Relaxed surfaces of LaRhBi2 (P4/nmm)

Miller indices refer to the conventional cell with roughly a = 4.7 Å, c = 10.0 Å. A slab's termination, or an adsorbate's site, needn't be the most stable one. Unless it was free, the lattice is the bulk crystal's, which may come from another functional.

A (001) slab (8 Bi, 4 La and 4 Rh atoms, net moment 2.4 μB), relaxed in r2SCAN+rVV10 with the first 7 atoms held:
16
Lattice="4.5995 0 0 0 4.5995 0 0 0 33.0298" pbc="T T F"
La 3.45 3.45 12.541
Bi 3.45 1.15 15.19
Bi 1.15 3.45 15.19
La 1.15 1.15 17.839
Bi 3.45 3.45 18.696
Rh 3.45 1.15 20.2
Rh 1.15 3.45 20.2
La 1.15 1.15 8.181
Bi 3.45 3.45 8.582
Rh 3.45 1.15 10.158
Rh 1.15 3.45 10.158
Bi 1.15 1.15 11.79
Bi 1.15 1.15 21.721
La 3.45 3.45 22.558
Bi 3.45 1.15 25.226
Bi 1.15 3.45 25.226

A (101) slab (12 Bi, 6 La and 6 Rh atoms, net moment 1 μB), relaxed in r2SCAN+rVV10 with the first 8 atoms held:
24
Lattice="4.5995 0 0 0 11.0247 0 0 0 27.3454" pbc="T T F"
Bi 1.15 5.34 12
Bi 1.15 1.195 12.628
Rh 3.45 6.707 12.628
La 1.15 8.852 13.613
La 3.45 3.602 13.733
Bi 3.45 0.235 14.718
Rh 1.15 5.748 14.718
Bi 3.45 7.115 15.345
Bi 1.15 7.66 7.701
Bi 1.15 2.976 8.405
Rh 3.45 8.477 8.781
La 1.15 10.659 9.363
La 3.45 5.69 9.495
Bi 3.45 2.245 10.341
Rh 1.15 7.683 10.532
Bi 3.45 9.11 11.327
Bi 1.15 3.345 16.018
Rh 3.45 4.772 16.814
Bi 1.15 10.21 17.004
La 1.15 6.765 17.85
La 3.45 1.795 17.982
Rh 1.15 3.978 18.564
Bi 3.45 9.479 18.94
Bi 3.45 4.794 19.644

A (100) slab (12 Bi, 6 La and 6 Rh atoms, net moment 1.2 μB), relaxed in r2SCAN+rVV10 with the first 8 atoms held:
24
Lattice="4.5995 0 0 0 10.0194 0 0 0 27.1388" pbc="T T F"
Rh 1.15 0 12.42
La 3.45 2.361 12.42
Bi 1.15 5.01 12.42
Bi 3.45 8.515 12.42
Rh 3.45 0 14.719
Bi 1.15 1.504 14.719
Bi 3.45 5.01 14.719
La 1.15 7.659 14.719
Bi 3.45 8.735 7.533
Bi 1.15 4.889 7.785
La 3.45 2.102 7.859
Rh 1.15 9.98 8.18
Bi 3.45 4.905 9.89
La 1.15 7.681 9.94
Rh 3.45 10.012 10.057
Bi 1.15 1.594 10.241
Bi 3.45 8.425 16.898
Rh 1.15 0.007 17.082
La 3.45 2.338 17.199
Bi 1.15 5.114 17.248
Rh 3.45 0.039 18.959
La 1.15 7.918 19.28
Bi 3.45 5.131 19.353
Bi 1.15 1.284 19.605

A (113) slab (40 Bi, 20 La and 20 Rh atoms, net moment 4.4 μB), relaxed in r2SCAN+rVV10:
80
Lattice="6.5047 0 0 0 27.9707 0 0 0 27.2903" pbc="T T F"
Bi 1.712 1.438 7.897
Bi 4.793 1.438 7.897
Bi 0 9.089 8.357
La 0 19.719 8.408
Bi 3.252 23.115 8.434
La 3.252 4.806 8.649
Bi 3.252 18.626 9.03
Bi 0 4.71 9.128
Rh 1.418 7.001 9.381
Rh 5.087 7.001 9.381
La 3.252 9.791 9.404
Rh 1.889 20.991 9.523
Rh 4.616 20.991 9.523
La 0 23.786 9.547
Bi 1.587 27.013 9.891
Bi 4.917 27.013 9.891
Bi 1.706 12.883 9.991
Bi 4.798 12.883 9.991
La 0 1.967 10.904
La 3.252 15.966 10.952
Bi 3.252 7.045 11.347
Bi 0 16.748 11.333
Rh 1.71 18.804 11.328
Rh 4.795 18.804 11.328
Bi 3.252 2.649 11.386
Rh 1.636 4.808 11.374
Rh 4.869 4.808 11.374
Bi 0 21.055 11.497
La 0 7.815 11.751
La 3.252 21.884 11.929
Bi 1.635 10.823 12.31
Bi 4.869 10.823 12.31
Bi 1.575 24.817 12.424
Bi 4.929 24.817 12.424
La 0 13.862 13.008
La 3.252 27.777 13.05
Bi 0 4.857 13.548
Bi 3.252 18.833 13.539
Rh 1.653 2.64 13.645
Rh 4.852 2.64 13.645
Rh 1.569 16.625 13.645
Rh 4.936 16.625 13.645
Bi 0 0.423 13.743
Bi 3.252 14.418 13.751
La 3.252 5.474 14.24
La 0 19.388 14.282
Bi 1.575 8.433 14.866
Bi 4.929 8.433 14.866
Bi 1.635 22.427 14.98
Bi 4.869 22.427 14.98
La 3.252 11.367 15.362
La 0 25.436 15.539
Bi 0 12.196 15.793
Rh 1.636 0.472 15.916
Rh 4.869 0.472 15.916
Bi 3.252 2.631 15.905
Bi 3.252 26.206 15.943
Rh 1.71 14.447 15.962
Rh 4.795 14.447 15.962
Bi 0 16.502 15.957
La 3.252 17.285 16.338
La 0 3.313 16.386
Bi 1.706 20.368 17.299
Bi 4.798 20.368 17.299
Bi 1.587 6.238 17.399
Bi 4.917 6.238 17.399
La 0 9.465 17.743
Rh 1.889 12.26 17.767
Rh 4.616 12.26 17.767
La 3.252 23.46 17.886
Rh 1.418 26.25 17.91
Rh 5.087 26.25 17.91
Bi 0 0.57 18.163
Bi 3.252 14.624 18.261
La 3.252 0.474 18.641
Bi 3.252 10.136 18.856
La 0 13.532 18.882
Bi 0 24.161 18.934
Bi 1.712 3.842 19.393
Bi 4.793 3.842 19.393
